Relaxed structures from a DFT study of the reaction CH3* + H* → CH4(g) (recombinative desorption) at two bonded surface atoms (Ga-CH3 and N-H) on otherwise clean Al0.25Ga0.75N(10-10)

They can include metastable forms and reference structures, such as a clean host or a free molecule. Learned potentials proposed many of the starting structures, and made any amorphous part.

A slab (Al11CGa37H20N48), relaxed in r2SCAN+rVV10 with the first 48 atoms held:
117
Lattice="12.6345 0 0 0 10.2476 0 0 0 25" pbc="T T F"
H 0 4.611 6
H 3.159 4.614 6.01
H 6.317 4.614 6.01
H 9.476 4.614 6.01
H 0 9.738 6.01
H 3.159 9.735 6
H 6.317 9.738 6.01
H 9.476 9.738 6.01
H 0 2.264 6.539
H 3.159 2.264 6.539
H 6.317 2.264 6.539
H 9.476 2.264 6.539
H 0 7.388 6.539
H 3.159 7.388 6.539
H 6.317 7.388 6.539
H 9.476 7.388 6.539
Ga 0 0 7.495
Al 3.159 0 7.495
Ga 6.317 0 7.495
Ga 9.476 0 7.495
N 0 1.936 7.495
N 3.159 1.936 7.495
N 6.317 1.936 7.495
N 9.476 1.936 7.495
Al 0 5.124 7.495
Ga 3.159 5.124 7.495
Ga 6.317 5.124 7.495
Ga 9.476 5.124 7.495
N 0 7.06 7.495
N 3.159 7.06 7.495
N 6.317 7.06 7.495
N 9.476 7.06 7.495
Ga 1.579 2.562 8.406
Al 4.738 2.562 8.406
Ga 7.897 2.562 8.406
Al 11.055 2.562 8.406
N 1.579 4.498 8.406
N 4.738 4.498 8.406
N 7.897 4.498 8.406
N 11.055 4.498 8.406
Ga 1.579 7.686 8.406
Ga 4.738 7.686 8.406
Ga 7.897 7.686 8.406
Ga 11.055 7.686 8.406
N 1.579 9.622 8.406
N 4.738 9.622 8.406
N 7.897 9.622 8.406
N 11.055 9.622 8.406
N 1.624 1.942 10.246
N 4.706 1.949 10.177
N 7.88 1.914 10.225
N 11.055 1.929 10.176
Ga 1.592 5.07 10.25
Al 4.744 5.072 10.206
Al 7.885 5.082 10.213
Ga 11.047 5.093 10.249
N 1.576 7.027 10.227
N 4.742 6.98 10.213
N 7.931 6.997 10.227
N 11.022 7.053 10.243
Ga 1.58 10.227 10.249
Ga 4.741 10.229 10.243
Ga 11.045 10.208 10.25
Ga 7.9 10.207 10.25
Ga 0.005 2.559 11.105
Al 3.191 2.551 11.119
Ga 6.281 2.565 11.128
Ga 9.47 2.569 11.095
N 3.22 4.444 11.119
N 6.307 4.528 11.122
N 9.426 4.501 11.126
Ga 3.166 7.686 11.094
Ga 6.327 7.676 11.085
Al 9.468 7.666 11.099
Ga 12.627 7.69 11.113
N 0 4.491 11.178
N 9.475 9.549 11.153
N 0 9.622 11.176
N 3.161 9.606 11.154
N 6.313 9.612 11.18
N 3.191 1.937 12.916
N 9.439 7.048 12.939
N 6.292 1.862 12.961
N 9.469 1.888 12.98
N 12.625 1.902 12.999
Ga 3.146 5.064 12.987
Al 6.35 5.082 12.953
N 0.001 7.024 13.006
N 3.166 7.005 12.984
N 6.348 6.97 12.984
Al 6.332 10.217 13.037
Ga 0.004 5.087 13.101
Ga 9.453 5.094 13.054
Ga 3.17 10.244 13.065
Ga 9.446 10.187 13.076
Ga 12.628 10.213 13.103
Ga 1.607 2.684 13.611
Ga 7.861 2.685 13.6
Ga 11.04 2.706 13.643
Ga 1.592 7.837 13.643
Ga 4.762 7.835 13.58
Al 7.882 7.795 13.581
Ga 11.035 7.824 13.63
N 4.792 4.472 13.797
N 7.838 4.486 13.823
N 7.843 9.537 13.805
N 4.782 9.613 13.807
N 1.607 4.479 13.898
N 11.032 4.5 13.895
N 1.596 9.625 13.905
N 11.037 9.609 13.914
Ga 4.743 2.496 14.006
H 4.787 4.785 14.768
C 4.693 2.07 15.912
H 4.663 0.991 16.061
H 3.814 2.517 16.386
H 5.576 2.469 16.418

A slab (Al11Ga37H16N48), relaxed in r2SCAN+rVV10 with the first 48 atoms held:
112
Lattice="12.6345 0 0 0 10.2476 0 0 0 25" pbc="T T F"
H 0 4.611 6
H 3.159 4.614 6.01
H 6.317 4.614 6.01
H 9.476 4.614 6.01
H 0 9.738 6.01
H 3.159 9.735 6
H 6.317 9.738 6.01
H 9.476 9.738 6.01
H 0 2.264 6.539
H 3.159 2.264 6.539
H 6.317 2.264 6.539
H 9.476 2.264 6.539
H 0 7.388 6.539
H 3.159 7.388 6.539
H 6.317 7.388 6.539
H 9.476 7.388 6.539
Ga 0 0 7.495
Al 3.159 0 7.495
Ga 6.317 0 7.495
Ga 9.476 0 7.495
N 0 1.936 7.495
N 3.159 1.936 7.495
N 6.317 1.936 7.495
N 9.476 1.936 7.495
Al 0 5.124 7.495
Ga 3.159 5.124 7.495
Ga 6.317 5.124 7.495
Ga 9.476 5.124 7.495
N 0 7.06 7.495
N 3.159 7.06 7.495
N 6.317 7.06 7.495
N 9.476 7.06 7.495
Ga 1.579 2.562 8.406
Al 4.738 2.562 8.406
Ga 7.897 2.562 8.406
Al 11.055 2.562 8.406
N 1.579 4.498 8.406
N 4.738 4.498 8.406
N 7.897 4.498 8.406
N 11.055 4.498 8.406
Ga 1.579 7.686 8.406
Ga 4.738 7.686 8.406
Ga 7.897 7.686 8.406
Ga 11.055 7.686 8.406
N 1.579 9.622 8.406
N 4.738 9.622 8.406
N 7.897 9.622 8.406
N 11.055 9.622 8.406
N 1.615 1.933 10.242
N 4.707 1.95 10.184
N 7.89 1.905 10.223
N 11.055 1.927 10.175
Al 4.742 5.069 10.217
Al 7.887 5.089 10.215
Ga 11.047 5.095 10.246
N 1.576 7.031 10.228
N 4.741 6.979 10.214
N 7.931 7.001 10.228
N 11.022 7.054 10.242
Ga 4.742 10.225 10.246
Ga 11.046 10.206 10.249
Ga 1.595 5.074 10.253
Ga 1.58 10.218 10.251
Ga 7.898 10.196 10.253
Ga 0 2.561 11.103
Al 3.169 2.564 11.089
Ga 6.307 2.585 11.089
Ga 9.476 2.571 11.095
N 3.207 4.446 11.121
N 6.319 4.534 11.122
N 9.429 4.5 11.12
Ga 3.169 7.676 11.104
Ga 6.323 7.666 11.095
Al 9.468 7.666 11.1
Ga 12.627 7.689 11.114
N 12.631 4.49 11.172
N 9.476 9.548 11.154
N -0.001 9.62 11.176
N 3.164 9.602 11.159
N 6.31 9.607 11.187
N 3.166 1.911 12.912
N 9.441 7.047 12.938
N 6.321 1.837 12.961
N 9.472 1.883 12.977
N 12.626 1.897 12.995
Al 6.316 5.086 13.008
Ga 9.455 5.095 13.045
N -0.001 7.024 13.005
N 3.168 7.014 12.992
N 6.344 6.977 12.99
Al 6.331 10.189 13.047
Ga 0.001 5.088 13.092
Ga 3.18 5.073 13.054
Ga 3.174 10.213 13.073
Ga 9.447 10.182 13.076
Ga 12.628 10.208 13.102
Ga 1.589 2.698 13.618
Ga 4.754 2.689 13.603
Ga 7.883 2.698 13.608
Ga 11.042 2.705 13.642
Ga 4.763 7.82 13.624
Al 7.884 7.785 13.589
Ga 11.035 7.822 13.632
Ga 1.589 7.829 13.65
N 4.793 4.479 13.818
N 7.848 4.49 13.815
N 7.848 9.529 13.81
N 4.782 9.613 13.839
N 1.597 4.484 13.893
N 11.032 4.498 13.887
N 1.592 9.621 13.909
N 11.038 9.608 13.915
